Relaxed structures: I4/mmm Sr2TiO4(001) on Fm-3m MgO(100)

5 cells of Sr2TiO4(001) on 9 of MgO(100), with [120] along [011]; the film is strained by +2.3% and +2.3% in the plane and −1.2% along its normal. The learned potential PET-MAD placed the film on the substrate, for up to three pairs of terminations. DFT then relaxed up to 6 Å on each side of the interface, with the rest of the substrate held and the rest of the film rigid, and the same atoms of each slab alone.

The strained slab of I4/mmm Sr2TiO4(001) alone (60 O, 30 Sr and 15 Ti atoms), relaxed in r2SCAN+rVV10:
105
Lattice="8.8772 0 0 0 8.8772 0 0 0 30.24" pbc="T T F"
O 3.235 0.802 6.984
O 6.785 2.575 6.984
O 1.458 4.352 6.984
O 5.008 6.128 6.984
O 8.559 7.903 6.984
Sr 5.916 0.033 7.175
Sr 0.59 1.807 7.175
Sr 4.14 3.583 7.176
Sr 7.693 5.359 7.176
Sr 2.366 7.135 7.176
O 7.691 0.846 8.908
Ti 3.254 0.907 8.897
O 5.006 1.745 8.907
O 2.364 2.622 8.907
Ti 6.805 2.683 8.896
O 8.556 3.521 8.908
O 5.915 4.397 8.905
Ti 1.479 4.458 8.897
O 3.231 5.296 8.906
O 0.59 6.173 8.907
Ti 5.029 6.233 8.897
O 6.782 7.071 8.908
O 4.14 7.948 8.908
Ti 8.58 8.009 8.896
O 1.455 8.847 8.906
Sr 5.913 0.002 10.719
Sr 0.585 1.778 10.719
Sr 4.137 3.551 10.719
Sr 7.688 5.33 10.719
Sr 2.362 7.102 10.719
O 3.237 0.821 10.881
O 6.788 2.595 10.881
O 1.461 4.371 10.881
O 5.012 6.147 10.881
O 8.563 7.921 10.882
O 0.581 1.747 13.154
O 4.132 3.522 13.154
O 7.683 5.297 13.154
O 2.357 7.073 13.154
O 5.907 8.848 13.154
Sr 3.246 0.86 13.329
Sr 6.797 2.636 13.329
Sr 1.47 4.411 13.329
Sr 5.021 6.187 13.329
Sr 8.572 7.962 13.329
O 7.683 0.86 15.12
Ti 0.582 1.748 15.121
O 5.019 1.747 15.121
O 2.357 2.635 15.12
Ti 4.133 3.523 15.121
O 8.57 3.522 15.121
O 5.907 4.41 15.12
O 3.244 5.298 15.121
Ti 7.684 5.299 15.121
O 0.581 6.186 15.12
Ti 2.357 7.074 15.121
O 6.795 7.073 15.121
O 4.132 7.961 15.12
O 1.468 8.849 15.121
Ti 5.908 8.85 15.121
Sr 3.246 0.86 16.912
Sr 6.797 2.636 16.912
Sr 1.47 4.411 16.912
Sr 5.021 6.187 16.912
Sr 8.572 7.962 16.912
O 0.582 1.748 17.087
O 4.132 3.524 17.087
O 7.683 5.299 17.087
O 2.357 7.074 17.087
O 5.908 8.85 17.087
O 3.231 0.857 19.363
O 6.781 2.633 19.363
O 1.455 4.408 19.363
O 5.006 6.184 19.363
O 8.557 7.959 19.363
Sr 0.588 1.75 19.533
Sr 4.139 3.525 19.533
Sr 7.69 5.301 19.533
Sr 2.364 7.076 19.533
Sr 5.914 8.852 19.533
O 7.683 0.862 21.341
O 5.012 1.744 21.339
O 2.357 2.637 21.341
O 8.563 3.52 21.339
O 5.907 4.413 21.341
O 3.237 5.295 21.339
O 0.581 6.188 21.341
O 6.788 7.071 21.339
O 4.132 7.964 21.341
O 1.461 8.846 21.339
Ti 3.259 0.867 21.353
Ti 6.81 2.642 21.353
Ti 1.483 4.417 21.353
Ti 5.034 6.193 21.353
Ti 8.585 7.968 21.353
Sr 0.595 1.752 23.072
Sr 4.146 3.527 23.072
Sr 7.697 5.303 23.072
Sr 2.37 7.078 23.072
Sr 5.921 8.854 23.072
O 3.226 0.854 23.264
O 6.777 2.63 23.264
O 1.45 4.405 23.264
O 5.001 6.181 23.264
O 8.552 7.956 23.264
